Relaxed structures from a DFT study of N on Zr's site in free-standing monolayer ZrNCl (β)

They can include metastable forms and reference structures, such as a clean host or a free molecule. Learned potentials proposed many of the starting structures, and made any amorphous part.

A slab (Cl54N55Zr53, charge +1), relaxed in rev-vdW-DF2:
162
Lattice="16.242 9.3773 0 -16.242 9.3773 0 0 0 22" pbc="T T F"
Cl 14.418 8.325 7.767
Cl 12.607 11.454 7.841
Cl -0.019 14.568 7.84
Cl 0.004 2.035 7.855
Cl 3.62 2.09 7.891
Cl -1.815 5.14 7.915
Cl -5.385 5.171 7.916
Cl 1.785 5.243 7.868
Cl 5.402 5.226 7.876
Cl 9.01 5.202 7.878
Cl -10.81 8.302 7.868
Cl -7.192 8.306 7.891
Cl -3.594 8.314 7.904
Cl 10.84 8.34 7.895
Cl -14.478 8.363 7.855
Cl -0.012 8.361 7.895
Cl 3.597 8.375 7.891
Cl 7.213 8.354 7.891
Cl -9.015 11.443 7.876
Cl -5.401 11.448 7.891
Cl -1.804 11.484 7.912
Cl 1.786 11.507 7.916
Cl 5.403 11.486 7.904
Cl 9.043 11.451 7.912
Cl -3.6 14.595 7.895
Cl 3.544 14.614 7.915
Cl 7.234 14.564 7.895
Zr 14.379 10.422 9.486
Zr -0.027 16.618 9.485
Zr 1.895 1.094 9.732
Zr -3.592 4.141 9.733
Zr 0.003 4.175 9.671
Zr 3.611 4.197 9.676
Zr 7.199 4.157 9.678
Zr -12.625 7.293 9.671
Zr -9.005 7.275 9.682
Zr -5.398 7.271 9.704
Zr -1.801 7.299 9.701
Zr 1.797 7.32 9.682
Zr 5.396 7.31 9.686
Zr 8.987 7.281 9.682
Zr 12.59 7.269 9.667
Zr -10.802 10.407 9.676
Zr -7.214 10.395 9.686
Zr -3.609 10.413 9.703
Zr -0.006 10.443 9.707
Zr 3.598 10.445 9.703
Zr 7.213 10.423 9.703
Zr 10.823 10.395 9.722
Zr -5.443 13.52 9.683
Zr 5.421 13.546 9.701
Zr 9.041 13.528 9.707
Zr -1.829 13.553 9.722
Zr 1.79 13.574 9.734
N 5.404 3.12 10.126
N 1.786 3.194 10.098
N -10.819 6.248 10.132
N 7.189 6.247 10.134
N 10.795 6.233 10.126
N 0.001 6.262 10.132
N 3.594 6.276 10.134
N -12.584 9.328 10.099
N -9.011 9.352 10.134
N 16.231 9.37 10.135
N -7.238 12.48 10.134
N -1.797 2.971 10.192
N -7.198 6.225 10.152
N -3.592 6.216 10.163
N -5.402 9.357 10.153
N -1.799 9.385 10.159
N 1.792 9.409 10.152
N 5.402 9.399 10.153
N 9.022 9.369 10.156
N 12.673 9.372 10.154
N -3.617 12.506 10.156
N -0.01 12.547 10.173
N 3.587 12.537 10.163
N 7.228 12.505 10.159
N 10.862 12.473 10.173
N -1.789 15.666 10.153
N 1.673 15.713 10.193
N 15.652 9.037 11.361
N 14.709 9.873 11.736
N -0.339 17.179 11.736
N 1.972 1.139 11.762
N -0.031 4.202 11.819
N 3.61 4.186 11.842
N 7.203 4.159 11.847
N 12.548 7.245 11.827
N 8.985 7.275 11.85
N -10.813 10.411 11.842
N -5.449 13.521 11.85
N 3.622 16.628 11.819
N -3.538 4.128 11.885
N -9 7.269 11.851
N -5.393 7.271 11.872
N -1.802 7.306 11.867
N 1.795 7.326 11.851
N 5.395 7.307 11.856
N -7.217 10.397 11.856
N -3.611 10.421 11.872
N 3.6 10.449 11.872
N 7.219 10.417 11.872
N 10.853 10.367 11.887
N -0.008 10.468 11.874
N 5.426 13.542 11.867
N 9.061 13.514 11.874
N -1.837 13.593 11.887
N 1.805 13.627 11.885
Zr -1.688 3.108 12.324
Zr 1.809 3.099 12.308
Zr 5.393 3.114 12.298
Zr -10.803 6.247 12.311
Zr -7.199 6.231 12.323
Zr -3.584 6.234 12.331
Zr 7.178 6.238 12.31
Zr 10.745 6.204 12.312
Zr 0.008 6.276 12.311
Zr 3.592 6.257 12.312
Zr -12.655 9.395 12.309
Zr -9.027 9.36 12.312
Zr -5.413 9.361 12.325
Zr -1.803 9.393 12.329
Zr 1.797 9.405 12.323
Zr 5.4 9.387 12.324
Zr 9.007 9.357 12.327
Zr -7.251 12.475 12.31
Zr -3.635 12.499 12.327
Zr 3.607 12.535 12.331
Zr 7.233 12.497 12.329
Zr 10.867 12.471 12.33
Zr -0.009 12.553 12.33
Zr 1.847 15.739 12.325
Zr 12.615 9.251 12.373
Zr -1.923 15.676 12.373
Cl -0.012 2.146 14.02
Cl 12.799 11.336 14.03
Cl -0.026 14.794 14.031
Cl 1.851 17.671 14.019
Cl 3.627 2.094 14.117
Cl -5.37 5.164 14.122
Cl -1.781 5.193 14.106
Cl 1.791 5.237 14.097
Cl 5.399 5.213 14.107
Cl 8.988 5.19 14.113
Cl -10.812 8.31 14.097
Cl -7.209 8.313 14.116
Cl -3.599 8.332 14.124
Cl 7.203 8.328 14.116
Cl 10.764 8.288 14.115
Cl -0.002 8.362 14.118
Cl 3.595 8.356 14.116
Cl -9.029 11.447 14.107
Cl 9.061 11.436 14.125
Cl -5.429 11.451 14.116
Cl -1.808 11.506 14.125
Cl 1.787 11.523 14.123
Cl 5.416 11.473 14.124
Cl -3.683 14.556 14.115
Cl 3.606 14.617 14.105
Cl 7.24 14.572 14.118
Cl 14.127 8.156 14.233

A slab (Cl54N55Zr53, net moment 1 μB), relaxed in rev-vdW-DF2:
162
Lattice="16.242 9.3773 0 -16.242 9.3773 0 0 0 22" pbc="T T F"
Cl 14.417 8.324 7.787
Cl 0.014 2.034 7.883
Cl 3.631 2.097 7.904
Cl -1.808 5.148 7.928
Cl -5.388 5.178 7.93
Cl 1.791 5.246 7.886
Cl 5.402 5.228 7.894
Cl 8.996 5.194 7.889
Cl -10.803 8.306 7.886
Cl -7.191 8.305 7.911
Cl -3.593 8.308 7.922
Cl 10.807 8.327 7.887
Cl -14.474 8.373 7.882
Cl -0.009 8.354 7.914
Cl 3.597 8.375 7.911
Cl 7.201 8.355 7.905
Cl -9.013 11.441 7.894
Cl -5.406 11.436 7.905
Cl -1.804 11.468 7.921
Cl 1.791 11.499 7.93
Cl 5.399 11.489 7.922
Cl 9.03 11.458 7.921
Cl 12.611 11.453 7.865
Cl -3.627 14.573 7.887
Cl -0.018 14.572 7.865
Cl 3.554 14.615 7.928
Cl 7.23 14.57 7.914
Zr 14.405 10.389 9.549
Zr -0.043 16.657 9.548
Zr 0.001 4.16 9.698
Zr 3.614 4.198 9.702
Zr 7.202 4.158 9.702
Zr -12.638 7.298 9.697
Zr -9.009 7.275 9.71
Zr -5.393 7.265 9.731
Zr -1.798 7.289 9.727
Zr 1.796 7.315 9.71
Zr 5.396 7.315 9.711
Zr 8.987 7.283 9.699
Zr 12.584 7.265 9.662
Zr -10.799 10.408 9.702
Zr -7.209 10.392 9.711
Zr -3.606 10.409 9.726
Zr -0.005 10.442 9.729
Zr 7.212 10.427 9.726
Zr 10.824 10.396 9.726
Zr 3.595 10.452 9.73
Zr -5.441 13.519 9.699
Zr 9.041 13.53 9.729
Zr -1.827 13.553 9.726
Zr 5.414 13.553 9.726
Zr 1.899 1.096 9.752
Zr -3.583 4.127 9.753
Zr 1.782 13.588 9.752
N 5.409 3.123 10.148
N 1.797 3.199 10.121
N 10.785 6.227 10.135
N -12.573 9.334 10.121
N 12.644 9.355 10.134
N -1.817 15.65 10.134
N 0.012 0.006 10.169
N -1.796 2.976 10.194
N -7.199 6.228 10.174
N -3.588 6.208 10.185
N 7.187 6.249 10.153
N -10.827 6.253 10.158
N 0.002 6.252 10.158
N 3.596 6.28 10.157
N -9.005 9.351 10.157
N -5.398 9.351 10.174
N -1.797 9.378 10.178
N 1.794 9.406 10.173
N 5.4 9.404 10.174
N 9.017 9.37 10.167
N -7.237 12.477 10.153
N -3.619 12.501 10.167
N -0.007 12.541 10.181
N 3.583 12.543 10.185
N 7.223 12.51 10.178
N 10.858 12.478 10.182
N 1.68 15.711 10.193
N 15.793 9.117 11.484
N 1.992 1.15 11.79
N -0.032 4.178 11.845
N 12.556 7.249 11.825
N 14.702 9.935 11.759
N 3.602 16.638 11.844
N -0.285 17.141 11.76
N -3.527 4.105 11.903
N 3.621 4.193 11.869
N 7.212 4.164 11.871
N -9.005 7.268 11.878
N -5.388 7.264 11.897
N -1.799 7.298 11.891
N 1.792 7.323 11.878
N 5.399 7.314 11.881
N 8.99 7.28 11.866
N -10.8 10.416 11.869
N -7.209 10.396 11.881
N -3.606 10.421 11.893
N 7.222 10.422 11.894
N 10.858 10.374 11.889
N -0.008 10.465 11.895
N 3.597 10.457 11.897
N -5.443 13.523 11.866
N 5.421 13.548 11.891
N 9.059 13.515 11.895
N -1.828 13.594 11.889
N 1.791 13.647 11.903
Zr -1.673 3.026 12.331
Zr 1.817 3.1 12.337
Zr 5.401 3.118 12.32
Zr -7.199 6.229 12.343
Zr -3.575 6.21 12.35
Zr 7.187 6.245 12.328
Zr 10.763 6.214 12.321
Zr -10.824 6.253 12.333
Zr 0.004 6.255 12.333
Zr 3.596 6.262 12.334
Zr 12.662 9.267 12.341
Zr -12.649 9.4 12.337
Zr -9.021 9.36 12.334
Zr -5.404 9.357 12.344
Zr -1.799 9.389 12.348
Zr 1.795 9.406 12.343
Zr 5.401 9.396 12.344
Zr 9.023 9.362 12.338
Zr -7.241 12.479 12.328
Zr -3.623 12.51 12.337
Zr 7.231 12.502 12.348
Zr 10.876 12.464 12.341
Zr -0.01 12.564 12.341
Zr 3.591 12.553 12.35
Zr -1.885 15.709 12.341
Zr 1.783 15.793 12.33
Cl 0.029 2.169 14.078
Cl -5.369 5.16 14.146
Cl -1.779 5.181 14.128
Cl 1.8 5.244 14.127
Cl 5.41 5.221 14.135
Cl 8.999 5.195 14.133
Cl -14.349 8.317 14.078
Cl -10.801 8.314 14.126
Cl -7.203 8.312 14.143
Cl -3.595 8.327 14.149
Cl 7.209 8.334 14.138
Cl 10.779 8.293 14.119
Cl -0.002 8.359 14.144
Cl 3.597 8.361 14.143
Cl 12.778 11.338 14.058
Cl 9.061 11.437 14.145
Cl -9.016 11.452 14.135
Cl -5.42 11.454 14.138
Cl -1.807 11.506 14.145
Cl 1.784 11.525 14.145
Cl 5.414 11.478 14.149
Cl -3.671 14.565 14.119
Cl 3.597 14.624 14.128
Cl 7.238 14.573 14.144
Cl -0.034 14.773 14.058
Cl 3.648 2.106 14.151
Cl 14.152 8.17 14.213

A slab (Cl54N55Zr53, charge -1), relaxed in r2SCAN+rVV10:
162
Lattice="16.2167 9.3627 0 -16.2167 9.3627 0 0 0 22" pbc="T T F"
Cl -3.634 2.127 7.801
Cl 0.007 2.051 7.893
Cl -8.976 5.185 7.899
Cl -5.401 5.208 7.9
Cl -1.811 5.225 7.886
Cl 1.789 5.226 7.891
Cl 5.388 5.198 7.911
Cl 8.98 5.194 7.897
Cl -10.813 8.316 7.908
Cl -7.21 8.321 7.905
Cl -3.612 8.339 7.9
Cl 3.609 8.329 7.902
Cl 7.213 8.317 7.904
Cl 10.827 8.343 7.905
Cl 14.448 8.347 7.895
Cl -0.003 8.356 7.896
Cl -9.034 11.437 7.913
Cl -5.427 11.44 7.901
Cl 1.811 11.444 7.905
Cl 5.431 11.427 7.902
Cl 9.029 11.434 7.905
Cl -1.813 11.455 7.906
Cl -0.003 14.543 7.928
Cl 3.645 14.541 7.89
Cl -3.634 14.564 7.889
Cl 3.572 2.081 7.953
Cl 1.659 17.752 8.062
Zr -1.9 1.152 9.482
Zr 7.179 4.147 9.725
Zr -7.197 4.157 9.719
Zr -3.621 4.206 9.714
Zr -0.004 4.207 9.692
Zr 3.586 4.169 9.736
Zr -12.587 7.269 9.736
Zr -9.001 7.275 9.722
Zr -5.412 7.298 9.719
Zr -1.803 7.321 9.708
Zr 1.804 7.31 9.712
Zr 5.399 7.276 9.722
Zr 8.993 7.268 9.713
Zr 12.596 7.286 9.704
Zr -10.835 10.389 9.745
Zr -7.231 10.401 9.723
Zr -3.618 10.416 9.719
Zr 0 10.43 9.724
Zr 3.618 10.402 9.72
Zr 7.217 10.394 9.721
Zr 10.809 10.4 9.73
Zr -5.431 13.517 9.708
Zr -1.825 13.52 9.73
Zr 1.834 13.502 9.73
Zr 5.43 13.514 9.716
Zr 0.016 16.502 9.806
Zr 1.812 1.077 9.86
N -1.838 3.128 10.126
N 10.786 6.231 10.145
N -0.002 6.284 10.147
N 1.886 15.548 10.145
N -1.877 15.596 10.142
N -5.385 3.111 10.164
N 5.38 3.116 10.183
N 1.76 3.18 10.161
N -10.768 6.216 10.163
N -7.192 6.231 10.169
N 7.193 6.231 10.168
N -3.603 6.269 10.161
N 3.591 6.253 10.17
N -12.614 9.345 10.174
N -9.021 9.354 10.176
N -5.418 9.37 10.17
N -1.808 9.391 10.165
N 1.803 9.386 10.168
N 5.419 9.355 10.171
N 9.021 9.356 10.167
N 12.672 9.438 10.151
N -7.235 12.477 10.166
N -3.628 12.487 10.164
N -0.006 12.498 10.177
N 3.639 12.467 10.169
N 7.236 12.47 10.167
N 16.007 9.351 10.392
N 15.155 9.304 11.416
N -1.615 1.034 11.8
N -0.042 4.227 11.839
N 12.539 7.293 11.841
N 0.041 16.315 11.827
N 1.916 1.136 11.865
N -7.176 4.148 11.884
N -3.583 4.183 11.874
N 3.588 4.173 11.899
N 7.185 4.154 11.891
N -12.553 7.257 11.87
N -8.983 7.275 11.887
N -5.404 7.29 11.887
N -1.807 7.313 11.873
N 1.798 7.308 11.877
N 5.398 7.277 11.888
N 8.989 7.275 11.877
N -10.817 10.395 11.908
N -7.219 10.401 11.89
N -3.616 10.411 11.885
N -0.002 10.417 11.889
N 3.619 10.39 11.889
N 7.222 10.392 11.887
N 10.846 10.372 11.885
N -5.435 13.516 11.872
N -1.826 13.521 11.892
N 1.834 13.474 11.899
N 5.438 13.503 11.884
Zr -5.374 3.107 12.331
Zr -1.734 3.173 12.32
Zr -10.794 6.234 12.342
Zr -7.196 6.236 12.341
Zr 3.588 6.241 12.345
Zr 7.191 6.229 12.341
Zr 10.786 6.229 12.325
Zr -3.598 6.262 12.336
Zr -0.004 6.285 12.328
Zr 9.023 9.35 12.337
Zr -5.416 9.372 12.342
Zr -1.807 9.391 12.338
Zr 1.803 9.382 12.341
Zr 5.414 9.354 12.343
Zr -7.23 12.478 12.339
Zr -3.617 12.499 12.342
Zr -0.001 12.512 12.346
Zr 7.228 12.475 12.339
Zr 1.77 3.096 12.373
Zr 5.372 3.105 12.352
Zr -12.667 9.35 12.383
Zr 12.66 9.292 12.355
Zr -9.027 9.356 12.351
Zr 3.627 12.473 12.35
Zr -1.777 15.636 12.358
Zr 1.832 15.585 12.382
Cl -3.531 2.055 14.082
Cl -0.055 2.265 14.115
Cl -5.38 5.19 14.144
Cl -1.816 5.245 14.128
Cl 8.99 5.2 14.147
Cl 1.777 5.257 14.143
Cl 14.25 8.243 14.145
Cl -3.606 8.332 14.148
Cl -0.009 8.339 14.147
Cl 7.211 8.316 14.15
Cl 10.79 8.319 14.135
Cl -5.421 11.444 14.15
Cl 9.048 11.431 14.143
Cl -3.661 14.55 14.137
Cl 1.935 17.573 14.127
Cl 3.61 2.106 14.187
Cl -8.969 5.18 14.15
Cl 5.396 5.21 14.157
Cl -10.756 8.299 14.161
Cl -7.191 8.316 14.154
Cl 3.604 8.323 14.152
Cl -9.009 11.445 14.159
Cl -1.819 11.439 14.151
Cl 1.815 11.417 14.16
Cl 5.437 11.42 14.155
Cl -0.004 14.49 14.199
Cl 3.673 14.503 14.164

A slab (Cl54N55Zr53, charge -1), relaxed in rev-vdW-DF2:
162
Lattice="16.242 9.3773 0 -16.242 9.3773 0 0 0 22" pbc="T T F"
Cl -3.636 2.132 7.799
Cl 0.008 2.055 7.891
Cl -8.989 5.193 7.896
Cl -5.408 5.216 7.897
Cl -1.814 5.234 7.884
Cl 1.792 5.232 7.891
Cl 5.396 5.206 7.909
Cl 8.995 5.202 7.894
Cl -10.83 8.33 7.906
Cl -7.221 8.334 7.902
Cl 3.615 8.341 7.9
Cl 7.226 8.329 7.901
Cl -3.617 8.352 7.897
Cl -0.003 8.367 7.894
Cl 10.847 8.358 7.903
Cl 14.47 8.361 7.892
Cl 5.441 11.444 7.899
Cl -9.048 11.455 7.91
Cl -5.435 11.458 7.899
Cl -1.816 11.471 7.903
Cl 1.815 11.459 7.902
Cl 9.045 11.452 7.903
Cl -3.639 14.587 7.887
Cl -0.002 14.561 7.923
Cl 3.652 14.562 7.887
Cl 3.577 2.084 7.953
Cl 1.662 17.779 8.059
Zr -1.902 1.155 9.483
Zr -7.207 4.163 9.719
Zr -3.626 4.214 9.716
Zr -0.005 4.214 9.695
Zr 3.591 4.173 9.738
Zr 7.19 4.154 9.725
Zr -12.605 7.28 9.736
Zr -9.014 7.287 9.721
Zr -5.421 7.31 9.719
Zr -1.806 7.332 9.708
Zr 1.807 7.321 9.713
Zr 5.408 7.287 9.722
Zr 9.008 7.28 9.713
Zr 12.617 7.299 9.705
Zr -10.854 10.406 9.746
Zr -7.243 10.417 9.723
Zr -3.624 10.432 9.718
Zr 0 10.445 9.724
Zr 3.625 10.417 9.72
Zr 7.23 10.41 9.72
Zr 10.829 10.416 9.732
Zr -5.439 13.538 9.707
Zr -1.827 13.541 9.729
Zr 1.837 13.52 9.729
Zr 5.439 13.535 9.715
Zr 0.018 16.525 9.804
Zr 1.808 1.076 9.864
N -1.84 3.137 10.128
N 10.804 6.24 10.143
N -0.002 6.294 10.146
N -1.878 15.62 10.14
N 1.891 15.57 10.143
N -5.393 3.115 10.162
N 5.388 3.12 10.182
N 1.763 3.182 10.164
N -10.784 6.225 10.16
N -7.203 6.241 10.167
N 7.205 6.241 10.166
N -3.609 6.28 10.16
N 3.598 6.261 10.169
N -12.637 9.36 10.175
N -9.036 9.369 10.175
N -5.427 9.385 10.168
N -1.811 9.406 10.163
N 1.807 9.4 10.166
N 5.428 9.369 10.169
N 9.038 9.37 10.166
N 12.696 9.452 10.152
N -7.246 12.497 10.164
N -3.633 12.506 10.162
N -0.006 12.517 10.175
N 3.646 12.485 10.167
N 7.249 12.489 10.165
N 16.032 9.36 10.394
N 15.174 9.319 11.425
N -1.613 1.046 11.81
N -0.039 4.235 11.846
N 12.559 7.301 11.845
N 0.043 16.347 11.831
N 1.91 1.132 11.876
N -7.187 4.154 11.887
N -3.59 4.191 11.879
N 3.592 4.179 11.904
N 7.195 4.16 11.895
N -12.572 7.268 11.873
N -8.997 7.286 11.89
N -5.413 7.302 11.89
N -1.809 7.325 11.877
N 1.802 7.319 11.881
N 5.407 7.287 11.892
N 9.003 7.286 11.88
N -10.836 10.41 11.913
N -7.231 10.417 11.893
N -3.622 10.428 11.888
N -0.002 10.433 11.892
N 3.626 10.405 11.892
N 7.235 10.408 11.889
N 10.866 10.388 11.889
N -5.444 13.536 11.875
N -1.828 13.543 11.895
N 1.837 13.494 11.901
N 5.448 13.523 11.886
Zr -5.381 3.112 12.334
Zr -1.737 3.182 12.326
Zr -10.81 6.242 12.343
Zr -7.207 6.246 12.342
Zr 7.203 6.239 12.343
Zr 10.803 6.238 12.326
Zr -3.604 6.274 12.338
Zr -0.003 6.296 12.332
Zr 3.594 6.25 12.347
Zr -5.425 9.388 12.343
Zr -1.809 9.406 12.34
Zr 1.806 9.397 12.342
Zr 5.424 9.368 12.344
Zr 9.04 9.364 12.338
Zr -7.242 12.498 12.341
Zr -3.622 12.518 12.343
Zr -0.001 12.531 12.346
Zr 7.241 12.493 12.34
Zr 1.772 3.102 12.378
Zr 5.38 3.11 12.354
Zr 12.684 9.307 12.359
Zr -12.687 9.363 12.386
Zr -9.042 9.37 12.353
Zr 3.634 12.492 12.351
Zr 1.838 15.607 12.382
Zr -1.781 15.661 12.359
Cl -3.539 2.06 14.091
Cl -0.057 2.276 14.127
Cl -5.39 5.199 14.149
Cl -1.82 5.256 14.134
Cl 1.78 5.266 14.149
Cl 10.809 8.332 14.139
Cl 9.063 11.448 14.147
Cl -3.666 14.572 14.14
Cl 1.943 17.595 14.134
Cl 3.616 2.11 14.192
Cl -8.982 5.188 14.154
Cl 5.405 5.218 14.161
Cl 9.004 5.207 14.151
Cl -10.772 8.31 14.165
Cl -7.202 8.33 14.158
Cl -3.612 8.346 14.153
Cl 3.611 8.336 14.156
Cl 7.224 8.328 14.154
Cl 14.269 8.252 14.155
Cl -0.009 8.353 14.152
Cl 1.819 11.435 14.163
Cl 5.447 11.438 14.158
Cl -9.023 11.462 14.163
Cl -5.429 11.462 14.154
Cl -1.821 11.457 14.155
Cl -0.003 14.512 14.201
Cl 3.68 14.524 14.168

A slab (Cl54N55Zr53, charge -2, net moment 1 μB), relaxed in rev-vdW-DF2:
162
Lattice="16.242 9.3773 0 -16.242 9.3773 0 0 0 22" pbc="T T F"
Cl -3.638 2.126 7.795
Cl -1.809 5.265 7.849
Cl -0.001 2.058 7.885
Cl 3.584 2.079 7.936
Cl -8.993 5.197 7.872
Cl -5.411 5.224 7.868
Cl 1.801 5.233 7.871
Cl 5.392 5.199 7.889
Cl 8.984 5.19 7.869
Cl -10.831 8.33 7.889
Cl -7.224 8.337 7.88
Cl 3.612 8.341 7.878
Cl 7.21 8.323 7.874
Cl 10.81 8.334 7.859
Cl 14.441 8.341 7.867
Cl -3.619 8.361 7.872
Cl 0.002 8.378 7.869
Cl 5.434 11.445 7.875
Cl -9.051 11.451 7.892
Cl -5.438 11.455 7.876
Cl -1.812 11.473 7.879
Cl 1.815 11.465 7.881
Cl 9.029 11.455 7.867
Cl -3.642 14.571 7.86
Cl 0.005 14.571 7.903
Cl 3.652 14.565 7.867
Cl 1.683 17.773 8.031
Zr -1.889 1.123 9.53
Zr 7.186 4.15 9.713
Zr -7.202 4.162 9.699
Zr -3.609 4.204 9.691
Zr -0.003 4.21 9.683
Zr 3.582 4.161 9.731
Zr -12.61 7.283 9.73
Zr -9.014 7.287 9.71
Zr -5.416 7.306 9.702
Zr -1.804 7.331 9.69
Zr 1.806 7.32 9.701
Zr 5.403 7.283 9.707
Zr 9.005 7.277 9.691
Zr 12.615 7.295 9.68
Zr -10.863 10.402 9.74
Zr -7.244 10.415 9.711
Zr -3.622 10.434 9.704
Zr 0.001 10.45 9.71
Zr 3.622 10.421 9.706
Zr 7.228 10.408 9.701
Zr 10.827 10.413 9.699
Zr -5.44 13.537 9.693
Zr -1.822 13.549 9.715
Zr 1.833 13.536 9.717
Zr 5.439 13.536 9.702
Zr 0.007 16.566 9.794
Zr 1.786 1.06 9.879
N -5.395 3.121 10.132
N -1.812 3.174 10.085
N -10.782 6.225 10.147
N -7.202 6.242 10.147
N 7.2 6.236 10.147
N 10.792 6.233 10.119
N -3.606 6.28 10.137
N -0.002 6.307 10.129
N -5.426 9.385 10.15
N -1.808 9.41 10.144
N 1.807 9.404 10.149
N 5.424 9.369 10.149
N 9.029 9.366 10.139
N 12.636 9.402 10.099
N -7.248 12.494 10.149
N -3.631 12.506 10.145
N 3.643 12.491 10.15
N 7.247 12.489 10.142
N -1.867 15.615 10.122
N 1.887 15.582 10.131
N 5.387 3.116 10.173
N 1.766 3.168 10.159
N 3.596 6.257 10.154
N -12.638 9.354 10.175
N -9.037 9.368 10.161
N -0.003 12.52 10.159
N 16.05 9.386 10.335
N 15.154 9.308 11.417
N -1.652 1.087 11.78
N -0.028 4.238 11.836
N 12.56 7.288 11.822
N 0.045 16.353 11.825
N 1.931 1.137 11.896
N -7.188 4.154 11.867
N -3.597 4.189 11.856
N 3.597 4.182 11.899
N 7.197 4.159 11.883
N -12.568 7.264 11.871
N -8.994 7.285 11.878
N -5.411 7.3 11.873
N -1.811 7.327 11.861
N 1.804 7.322 11.869
N 5.408 7.289 11.877
N 9.001 7.286 11.86
N -10.83 10.41 11.909
N -7.229 10.415 11.881
N -3.621 10.427 11.873
N -0.001 10.436 11.879
N 3.626 10.409 11.877
N 7.234 10.408 11.871
N 10.861 10.389 11.861
N -5.442 13.533 11.861
N -1.827 13.543 11.884
N 1.837 13.499 11.89
N 5.448 13.522 11.872
Zr -5.372 3.104 12.301
Zr -1.742 3.145 12.298
Zr 5.38 3.11 12.345
Zr -10.808 6.24 12.33
Zr -7.203 6.241 12.322
Zr 7.205 6.241 12.324
Zr 10.81 6.245 12.304
Zr -3.6 6.262 12.315
Zr -0.005 6.285 12.312
Zr 3.594 6.251 12.332
Zr 12.712 9.324 12.298
Zr -9.038 9.368 12.339
Zr -5.421 9.383 12.325
Zr -1.808 9.403 12.321
Zr 1.805 9.397 12.325
Zr 5.426 9.37 12.324
Zr 9.048 9.366 12.312
Zr -7.239 12.498 12.325
Zr -3.62 12.52 12.325
Zr -0.002 12.535 12.33
Zr 3.634 12.495 12.334
Zr 7.245 12.492 12.318
Zr -1.782 15.673 12.34
Zr 1.771 3.104 12.38
Zr -12.682 9.365 12.387
Zr 1.833 15.613 12.371
Cl -3.552 2.057 14.076
Cl -0.033 2.308 14.144
Cl -8.979 5.184 14.145
Cl -5.393 5.198 14.135
Cl 9.005 5.208 14.141
Cl -1.826 5.262 14.122
Cl 1.793 5.285 14.148
Cl 14.26 8.247 14.143
Cl -3.613 8.347 14.142
Cl 3.615 8.343 14.148
Cl 7.224 8.33 14.141
Cl 10.809 8.333 14.113
Cl -0.009 8.357 14.142
Cl 5.448 11.437 14.148
Cl 9.059 11.448 14.131
Cl -5.427 11.459 14.145
Cl -1.821 11.455 14.147
Cl -3.669 14.566 14.132
Cl 1.959 17.585 14.149
Cl 3.64 2.118 14.205
Cl 5.413 5.225 14.156
Cl -10.758 8.306 14.166
Cl -7.197 8.327 14.15
Cl 1.82 11.435 14.155
Cl -9.013 11.463 14.159
Cl -0.001 14.508 14.197
Cl 3.686 14.516 14.164
